Relaxed structures from a DFT study of a Si vacancy near the interface of SiO2 on Si(110)

They can include metastable forms and reference structures, such as a clean host or a free molecule. Learned potentials proposed many of the starting structures, and made any amorphous part.

A periodic cell (H12O146Si303, charge -2), relaxed in HSE06:
461
Lattice="10.8886 11.5491 0 -10.8886 11.5491 0 -0.1241 0.8352 31.0585" pbc="T T T"
Si 1.532 4.094 0.54
Si 1.522 15.641 0.549
Si -9.368 11.867 0.637
Si 1.51 11.863 0.646
Si -2.921 17.636 0.644
Si 2.873 6.048 0.688
Si -2.934 6.085 0.655
Si 1.44 7.896 0.68
Si -8.153 9.869 0.741
Si 2.729 9.865 0.737
Si -2.953 13.715 0.651
Si 7.929 13.717 0.661
Si 2.861 17.596 0.696
Si 1.442 19.455 0.692
Si -2.831 9.931 0.816
Si 8.072 9.938 0.816
Si 2.912 13.749 0.797
Si -7.971 13.753 0.794
Si -4.209 8.036 0.875
Si 6.697 8.04 0.868
Si -4.264 11.77 0.852
Si 6.629 11.767 0.867
Si -4.209 15.688 0.864
Si 6.671 15.686 0.877
Si 0.03 4.119 2.438
Si 0.03 15.664 2.449
Si 0.014 0.298 2.503
Si -1.383 2.202 2.457
Si -1.373 6.04 2.463
Si 0.011 11.843 2.51
Si -1.382 13.748 2.451
Si -1.368 17.588 2.458
Si -0.008 7.956 2.556
Si -1.351 9.905 2.625
Si -0.006 19.507 2.563
Si -1.345 21.458 2.629
Si 4.073 6.041 2.708
Si -6.89 9.883 2.724
Si 3.995 9.879 2.72
Si 4.063 17.587 2.717
Si -5.51 7.989 2.794
Si 5.388 7.993 2.784
Si -5.54 11.799 2.783
Si 5.343 11.798 2.791
Si -6.825 13.759 2.809
Si 4.054 13.756 2.816
Si -5.482 15.673 2.795
Si 5.398 15.67 2.808
Si 1.285 4.127 4.479
Si -2.703 6.039 4.472
Si 1.292 7.96 4.538
Si -9.597 11.829 4.515
Si 1.289 11.824 4.52
Si -2.703 13.742 4.458
Si 8.182 13.744 4.468
Si 1.282 15.672 4.492
Si -2.698 17.589 4.465
Si 1.294 19.51 4.543
Si 2.652 6.043 4.564
Si -4.064 7.965 4.616
Si 6.83 7.967 4.609
Si -8.258 9.894 4.598
Si -2.709 9.894 4.565
Si 2.632 9.891 4.598
Si 8.181 9.898 4.564
Si -4.068 11.816 4.589
Si 6.817 11.817 4.597
Si -8.256 13.755 4.626
Si 2.629 13.75 4.637
Si -4.051 15.669 4.607
Si 6.832 15.669 4.62
Si 2.648 17.589 4.576
Si -1.394 2.193 6.432
Si -0.042 4.123 6.43
Si -1.397 6.045 6.44
Si -1.395 13.738 6.422
Si -0.044 15.667 6.443
Si -1.395 17.592 6.435
Si -0.038 0.271 6.461
Si 4.053 6.039 6.465
Si -5.472 7.962 6.506
Si -0.038 7.963 6.479
Si 5.422 7.965 6.497
Si -6.839 9.893 6.482
Si -1.389 9.889 6.5
Si 4.051 9.891 6.485
Si -5.469 11.82 6.484
Si -0.04 11.816 6.463
Si 5.417 11.82 6.494
Si -6.836 13.748 6.498
Si 4.047 13.745 6.511
Si -5.461 15.667 6.49
Si 5.422 15.666 6.506
Si 4.047 17.586 6.481
Si -0.039 19.512 6.48
Si -1.386 21.442 6.499
Si -2.758 13.737 8.348
Si 1.332 4.119 8.357
Si -2.767 6.044 8.368
Si 2.7 6.041 8.391
Si -4.133 7.963 8.437
Si 1.338 7.964 8.396
Si 6.766 7.966 8.425
Si -8.191 9.889 8.411
Si -2.768 9.886 8.409
Si 2.7 9.89 8.415
Si 8.123 9.892 8.406
Si -9.55 11.818 8.381
Si -4.123 11.815 8.405
Si 1.33 11.81 8.386
Si 6.763 11.818 8.418
Si -8.192 13.744 8.412
Si 2.688 13.739 8.424
Si 8.125 13.742 8.361
Si -4.117 15.662 8.404
Si 1.325 15.662 8.379
Si 6.765 15.667 8.425
Si -2.764 17.589 8.36
Si 2.691 17.584 8.407
Si 1.336 19.513 8.395
Si -1.397 2.193 10.281
Si -0.039 4.123 10.278
Si -1.4 6.048 10.287
Si 4.058 6.041 10.316
Si -0.029 7.967 10.321
Si -6.841 9.886 10.341
Si -1.404 9.879 10.323
Si -10.921 11.817 10.303
Si -5.478 11.806 10.326
Si -0.039 11.804 10.304
Si 5.401 11.817 10.337
Si -6.834 13.738 10.329
Si -1.401 13.728 10.269
Si 4.036 13.74 10.35
Si -5.473 15.664 10.321
Si -0.043 15.656 10.303
Si 5.4 15.663 10.341
Si -1.394 17.587 10.275
Si 4.035 17.584 10.344
Si -0.035 19.511 10.314
Si -1.391 21.442 10.315
Si -5.488 7.957 10.368
Si 5.415 7.969 10.352
Si 4.047 9.887 10.352
Si 1.329 4.127 12.197
Si -2.761 6.043 12.215
Si 2.692 6.051 12.229
Si 8.142 9.898 12.239
Si -9.559 11.81 12.23
Si -4.105 11.795 12.227
Si 1.301 11.803 12.244
Si -8.209 13.744 12.235
Si -2.742 13.717 12.198
Si 2.65 13.734 12.25
Si 8.123 13.741 12.204
Si -4.094 15.651 12.215
Si -2.743 17.586 12.199
Si 1.317 19.511 12.248
Si -4.141 7.956 12.306
Si 1.327 7.969 12.257
Si 6.792 7.969 12.268
Si -8.21 9.88 12.26
Si -2.75 9.866 12.258
Si 2.682 9.898 12.276
Si 6.763 11.813 12.252
Si 1.286 15.654 12.26
Si 6.762 15.67 12.254
Si 2.658 17.572 12.259
Si -1.369 2.192 14.091
Si -0.026 4.124 14.117
Si -1.391 6.059 14.123
Si 4.097 6.055 14.119
Si -5.476 11.797 14.134
Si -6.794 13.731 14.107
Si -5.448 15.664 14.129
Si -1.388 17.59 14.118
Si -5.533 7.949 14.245
Si -0.013 7.966 14.202
Si 5.412 7.995 14.185
Si -6.859 9.893 14.193
Si -1.389 9.883 14.182
Si 4.03 9.89 14.224
Si -0.038 11.817 14.172
Si 5.372 11.833 14.16
Si -1.465 13.687 14.15
Si 4.002 13.74 14.169
Si -0.1 15.602 14.175
Si 5.365 15.652 14.159
Si 3.983 17.568 14.21
Si -0.034 19.514 14.18
Si -1.39 21.44 14.165
Si -0.021 23.367 14.159
Si 1.486 4.101 15.929
Si -3.983 15.532 15.945
Si 2.77 6.039 16.044
Si -2.828 6.062 15.983
Si 8.06 9.909 16.032
Si -4.077 11.893 15.993
Si 6.763 11.854 16.049
Si 8.189 13.753 16.009
Si 6.773 15.649 16.037
Si -2.825 17.593 15.961
Si -8.209 9.893 16.142
Si -2.808 9.929 16.058
Si 1.245 11.767 16.149
Si -9.534 11.858 16.083
Si -8.077 13.721 16.059
Si 2.665 13.655 16.101
Si 2.555 17.483 16.114
Si 1.313 19.516 16.128
Si 1.329 7.933 16.165
Si -4.183 8.008 16.189
Si 6.699 7.973 16.163
Si 2.656 9.885 16.159
Si -2.537 13.666 16.216
Si 1.197 15.506 16.151
Si 0.173 4.24 17.803
Si -1.377 5.995 17.793
Si -1.415 17.765 17.796
Si -1.251 2.386 17.881
Si -1.389 10.119 17.905
Si -5.398 11.776 17.936
Si -5.231 15.593 17.909
Si -1.47 21.623 17.914
Si 4.151 5.891 17.965
Si -0.227 8.041 17.971
Si 5.429 11.784 17.99
Si -6.682 13.74 17.984
Si 4.09 13.716 17.994
Si 5.44 15.641 17.984
Si 4.002 17.511 17.967
Si -0.163 19.683 17.965
Si -0.034 23.453 17.998
Si -5.632 7.931 18.132
Si 5.284 7.922 18.134
Si 3.982 9.941 18.143
Si -6.9 9.988 18.132
Si -0.066 12.074 18.108
Si -0.098 15.857 18.115
O -1.418 15.094 18.773
O -2.287 5.533 19.104
O 8.614 14.337 19.114
O -4.114 15.488 19.143
O -2.378 17.497 19.144
O 1.011 4.335 19.236
H 3.241 13.732 19.221
H -7.575 13.792 19.18
O 3.224 5.775 19.32
O -2.304 10.097 19.311
O 8.552 10.173 19.319
O -4.445 11.681 19.28
O 6.391 11.708 19.331
O 0.988 15.987 19.348
O 0.938 11.545 19.371
O -10.034 11.684 19.372
O 6.377 15.684 19.352
O 3.169 17.469 19.387
O -7.786 10.32 19.505
Si -2.606 15.929 19.523
O -4.848 7.655 19.58
O 6.079 7.7 19.582
O 3.177 10.208 19.573
Si -2.93 4.161 19.672
Si 1.941 5.292 20.155
Si 0.316 7.92 20.238
Si -3.418 10.839 20.189
Si 7.432 10.878 20.232
Si 1.918 16.95 20.247
Si 1.796 10.624 20.342
Si -9.132 10.727 20.318
Si 0.288 19.555 20.257
O 1.125 6.575 20.68
O 1.079 9.242 20.792
O 1.086 18.231 20.768
O 1.025 20.909 20.755
H -0.988 7.875 20.928
H -1.039 19.537 20.897
Si -4.779 8.196 21.091
Si 6.143 8.202 21.101
O -4.188 9.695 21.051
O 6.72 9.709 21.093
O -2.377 15.709 21.096
O -2.616 4.146 21.237
O -2.8 11.891 21.26
O 8.072 11.927 21.284
O 2.425 4.472 21.454
O 2.456 16.139 21.53
O -8.939 11.515 21.709
O 4.676 8.247 21.801
O -6.252 8.257 21.785
O 1.969 11.416 21.751
O -3.922 7.22 22.088
O -3.872 18.767 22.071
O 3.018 13.677 22.337
O -5.967 15.541 22.278
O -7.783 13.653 22.411
O 4.916 15.505 22.365
Si -7.553 15.245 22.501
Si 3.316 15.25 22.532
Si -2.098 16.157 22.598
Si -2.184 4.61 22.695
Si -3.214 12.385 22.733
O -4.309 13.564 22.713
O -1.722 6.167 22.792
Si 7.699 12.382 22.784
O 6.592 13.548 22.814
O -1.656 17.718 22.752
Si -8.82 12.541 22.941
Si 2.056 12.519 22.916
O -0.952 3.726 23.226
O -0.917 15.265 23.225
Si -2.801 7.281 23.27
Si -4.805 14.987 23.271
Si -2.751 18.807 23.251
O 0.699 1.712 23.425
Si -6.438 8.352 23.385
Si 4.5 8.359 23.4
O -2.48 8.874 23.436
O 0.658 13.18 23.408
Si 6.066 14.959 23.377
O -3.511 15.946 23.385
O -3.894 11.172 23.526
O -1.908 12.844 23.544
O -2.418 20.394 23.453
O -3.546 4.385 23.564
O 7.05 11.143 23.557
O 9.028 12.829 23.557
O -7.684 9.287 23.761
O 3.305 9.354 23.776
H 0.468 9.622 23.92
Si -0.707 13.832 23.942
Si -0.693 2.306 23.955
O 2.963 4.089 24.038
O 4.118 6.897 23.999
O -5.072 8.935 24.043
O 4.115 18.43 23.998
O 5.887 8.892 24.056
O 2.925 15.581 24.078
Si -3.667 9.732 24.171
Si 7.285 9.699 24.192
O -8.239 11.773 24.248
O 2.67 11.808 24.244
H 0.405 20.713 24.504
O 0.788 21.577 24.648
O 0.876 9.881 24.746
O -5.498 14.883 24.747
O -3.063 6.859 24.835
Si -8.506 10.26 24.755
Si 2.442 10.289 24.768
O 5.346 14.827 24.833
O -3.024 18.361 24.808
Si -6.943 15.374 25.304
Si 3.902 15.346 25.352
Si 3.607 6.707 25.525
Si 3.613 18.252 25.529
O -0.782 2.552 25.564
O 2.006 6.929 25.634
O -0.784 14.073 25.555
O 2.01 18.503 25.646
O 7.655 9.937 25.747
O -3.288 9.967 25.723
O -0.614 7.133 25.937
O -0.59 18.676 25.934
O -1.862 4.88 26.134
O 4.044 5.248 26.074
Si -2.095 6.478 26.08
O -1.828 16.414 26.131
O 4.011 16.788 26.088
Si -2.073 18.007 26.069
H 6.68 12.251 26.244
O -8 10.029 26.283
O 2.925 10.093 26.304
H -4.233 12.278 26.284
O -7.556 14.244 26.275
O 3.282 14.236 26.33
O -6.517 7.842 26.371
O 4.349 7.856 26.371
Si -1.427 3.45 26.744
Si 0.805 7.058 26.703
Si -1.417 14.976 26.739
Si 0.817 18.578 26.73
Si -4.108 10.905 26.769
Si 6.816 10.892 26.765
O 5.377 10.237 26.983
O -5.557 10.264 26.979
Si -6.802 9.274 27.065
Si 4.1 9.289 27.072
O -2.78 7.035 27.433
O -2.738 14.342 27.44
O 8.151 14.346 27.449
O -2.763 18.578 27.415
O -9.467 12.866 27.574
O 1.395 12.85 27.608
O 0.889 5.804 27.701
O 1.027 8.33 27.662
Si -8.194 13.852 27.695
O 0.909 17.311 27.699
O 1.015 19.851 27.689
Si 2.669 13.826 27.75
O -0.384 3.612 27.973
O -0.382 15.135 27.977
O -3.376 10.883 28.208
O 7.535 10.921 28.209
O 2.207 3.658 28.439
O -0.999 12.023 28.381
O 9.92 12.044 28.374
O -1.183 9.426 28.524
O 2.193 15.173 28.515
O -1.175 20.999 28.527
Si 0.824 4.481 28.589
O -7.022 8.893 28.626
O 3.878 8.906 28.632
O 3.762 13.036 28.644
O -7.113 13.064 28.608
Si 0.813 16.005 28.615
O -3.511 4.951 28.733
O -3.491 16.505 28.723
Si -3.483 6.548 28.795
Si -10.288 12.128 28.752
Si 0.565 12.115 28.779
Si -3.415 14.911 28.799
Si 7.465 14.906 28.806
Si -3.47 18.102 28.782
O -4.994 7.126 28.881
Si 0.382 9.178 28.854
O 1.134 10.61 28.944
Si -1.943 10.804 28.894
Si 8.967 10.837 28.896
O -4.937 14.406 28.89
O 5.945 14.387 28.893
O -4.98 18.683 28.867
Si 0.387 20.741 28.86
O 1.157 22.165 28.91
Si -6.137 7.989 29.642
Si 4.767 7.994 29.636
Si -6.075 13.623 29.708
Si 4.815 13.606 29.726
O 0.599 4.839 30.15
O -2.612 6.984 30.103
O -2.569 14.477 30.121
O 8.31 14.478 30.131
O -2.6 18.54 30.09
O -10.149 12.874 30.182
O 0.695 12.869 30.205
O 0.568 16.395 30.165
O 0.51 8.497 30.31
O 0.506 20.076 30.323
O 3.764 7.007 30.439
O 3.747 18.553 30.443
O -2.067 10.879 30.495
O 8.84 10.915 30.498
O 5.529 12.442 30.584
O -5.366 12.455 30.568
O -5.378 8.983 30.659
O 5.529 8.986 30.651
H -7.338 10.704 30.656
H 3.548 10.704 30.655
O -6.893 14.588 30.712
O 4.005 14.578 30.731
H -5.29 16.574 30.789
H 5.588 16.573 30.804
